Relaxed structures: Fm-3m NiO(100) on I4mm Pb2ZrTiO6(110) [perovskite (100)]

2 cells of NiO(100) on 1 of Pb2ZrTiO6(110), with [011] along [1-11]; the film is strained by −0.1% and −3.1% in the plane and +1.1% along its normal. The learned potential PET-MAD placed the film on the substrate, for up to three pairs of terminations. DFT then relaxed up to 6 Å on each side of the interface, with the rest of the substrate held and the rest of the film rigid, and the same atoms of each slab alone.

The strained slab of Fm-3m NiO(100) alone (36 Ni and 36 O atoms), relaxed in r2SCAN+rVV10:
72
Lattice="5.7721 0 0 -0.1768 5.7694 0 0 0 30.24" pbc="T T F"
O 1.697 1.166 6.72
O 4.583 1.166 6.72
Ni 0.21 2.606 6.733
Ni 3.096 2.605 6.733
O 1.608 4.051 6.72
O 4.495 4.051 6.72
Ni 0.121 5.49 6.733
Ni 3.007 5.49 6.733
Ni 1.699 1.176 8.794
Ni 4.585 1.176 8.794
O 0.211 2.62 8.809
O 3.098 2.62 8.809
Ni 1.611 4.061 8.794
Ni 4.496 4.061 8.794
O 0.123 5.504 8.809
O 3.009 5.504 8.809
O 1.7 1.177 10.916
O 4.586 1.177 10.916
Ni 0.213 2.619 10.911
Ni 3.099 2.619 10.911
O 1.612 4.061 10.916
O 4.498 4.061 10.916
Ni 0.124 5.504 10.911
Ni 3.01 5.504 10.911
Ni 1.701 1.176 13.023
Ni 4.587 1.176 13.023
O 0.213 2.619 13.023
O 3.099 2.619 13.023
Ni 1.612 4.061 13.023
Ni 4.498 4.061 13.023
O 0.125 5.503 13.023
O 3.011 5.503 13.023
O 1.701 1.181 15.121
O 4.587 1.181 15.121
Ni 0.213 2.624 15.121
Ni 3.099 2.624 15.121
O 1.612 4.066 15.121
O 4.498 4.066 15.121
Ni 0.125 5.508 15.121
Ni 3.011 5.508 15.121
Ni 1.7 1.186 17.218
Ni 4.586 1.186 17.218
O 0.213 2.629 17.218
O 3.099 2.629 17.218
Ni 1.612 4.071 17.218
Ni 4.498 4.071 17.218
O 0.125 5.513 17.218
O 3.011 5.513 17.218
O 1.699 1.186 19.329
O 4.585 1.186 19.329
Ni 0.212 2.629 19.348
Ni 3.098 2.629 19.348
O 1.611 4.071 19.328
O 4.497 4.071 19.328
Ni 0.123 5.513 19.349
Ni 3.01 5.513 19.349
Ni 1.698 1.186 21.471
Ni 4.584 1.186 21.471
O 0.21 2.628 21.45
O 3.096 2.628 21.45
Ni 1.609 4.071 21.471
Ni 4.495 4.071 21.471
O 0.123 5.513 21.452
O 3.009 5.513 21.452
O 1.698 1.186 23.601
O 4.584 1.186 23.601
Ni 0.211 2.628 23.591
Ni 3.097 2.628 23.591
O 1.61 4.071 23.601
O 4.496 4.071 23.601
Ni 0.122 5.514 23.591
Ni 3.008 5.514 23.591

The interface (36 Ni, 66 O, 10 Pb, 5 Ti and 5 Zr atoms), relaxed in r2SCAN+rVV10:
122
Lattice="5.7721 0 0 -0.1768 5.7694 0 0 0 51.2" pbc="T T F"
O 0.216 2.483 6.833
O 3.113 5.479 6.841
O 3.178 2.519 6.92
Zr 1.514 4.131 6.916
O 0.097 5.491 6.897
Ti 4.5 1.241 7.017
Pb 1.519 1.359 8.709
Pb 4.305 4.229 8.684
O 4.66 1.079 8.812
O 1.671 3.965 8.864
O 3.076 2.59 10.844
Zr 4.483 1.246 10.893
O 0.354 2.541 10.882
Ti 1.515 4.126 10.884
O 3.079 5.32 10.878
O 0.221 5.396 10.868
O 1.716 3.934 12.809
O 4.691 1.049 12.927
Pb 1.448 1.395 12.868
Pb 4.246 4.279 12.868
Ti 4.495 1.239 14.877
O 0.276 2.449 14.877
O 3.178 2.515 14.877
Zr 1.508 4.136 14.877
O 3.156 5.418 14.877
O 0.105 5.496 14.877
O 4.691 1.049 16.828
Pb 1.448 1.395 16.887
O 1.716 3.934 16.945
Pb 4.246 4.279 16.887
Zr 4.482 1.251 18.896
O 0.358 2.534 18.896
O 3.08 2.611 18.896
Ti 1.52 4.124 18.896
O 3.074 5.334 18.896
O 0.204 5.4 18.896
Pb 1.489 1.442 20.852
O 1.68 3.91 20.865
Pb 4.318 4.338 20.922
O 4.704 1.022 20.982
O 0.408 2.309 22.907
O 3.305 2.627 22.915
Ti 4.509 1.285 22.979
Zr 1.558 4.113 22.989
O -0.039 5.28 22.966
O 3.064 5.52 22.992
Pb 4.347 4.498 24.816
O 4.769 1.048 24.9
Pb 1.354 1.488 24.919
O 1.657 3.783 25.015
Ni 1.772 3.799 27.146
Ni 4.739 0.924 27.216
O 0.399 2.323 27.343
O 3.256 2.338 27.392
O 0.274 5.227 27.365
O 3.197 5.215 27.352
Ni 1.901 0.846 27.483
Ni 4.679 3.738 27.461
O 4.758 0.902 29.428
Ni 0.392 2.34 29.441
O 1.781 3.788 29.445
Ni 0.295 5.225 29.443
Ni 3.187 5.219 29.442
O 1.872 0.9 29.489
Ni 3.266 2.348 29.451
O 4.675 3.784 29.478
Ni 4.759 0.908 31.54
Ni 1.784 3.793 31.542
Ni 1.874 0.905 31.566
O 0.386 2.348 31.553
O 3.273 2.349 31.558
Ni 4.672 3.791 31.564
O 0.296 5.235 31.556
O 3.186 5.234 31.553
O 1.874 0.915 33.651
O 4.76 0.915 33.651
Ni 0.387 2.358 33.651
Ni 3.273 2.358 33.651
O 1.785 3.8 33.651
O 4.671 3.8 33.651
Ni 0.298 5.242 33.651
Ni 3.184 5.242 33.651
Ni 1.874 0.921 35.748
Ni 4.76 0.921 35.748
O 0.387 2.363 35.748
O 3.272 2.363 35.748
Ni 1.785 3.805 35.748
Ni 4.671 3.805 35.748
O 0.298 5.248 35.748
O 3.184 5.248 35.748
O 1.874 0.926 37.846
O 4.76 0.926 37.846
Ni 0.386 2.368 37.846
Ni 3.272 2.368 37.846
O 1.785 3.81 37.846
O 4.671 3.81 37.846
Ni 0.298 5.253 37.846
Ni 3.184 5.253 37.846
Ni 1.872 0.926 39.976
Ni 4.759 0.926 39.976
O 0.385 2.368 39.956
O 3.271 2.368 39.956
Ni 1.784 3.81 39.976
Ni 4.67 3.81 39.976
O 0.297 5.252 39.956
O 3.183 5.252 39.956
O 1.871 0.925 42.078
O 4.757 0.925 42.078
Ni 0.384 2.368 42.099
Ni 3.27 2.368 42.099
O 1.783 3.81 42.079
O 4.669 3.81 42.079
Ni 0.295 5.253 42.099
Ni 3.181 5.253 42.099
Ni 1.871 0.925 44.218
Ni 4.757 0.925 44.218
O 0.384 2.368 44.229
O 3.27 2.368 44.229
Ni 1.783 3.811 44.219
Ni 4.669 3.811 44.219
O 0.295 5.252 44.228
O 3.182 5.252 44.228
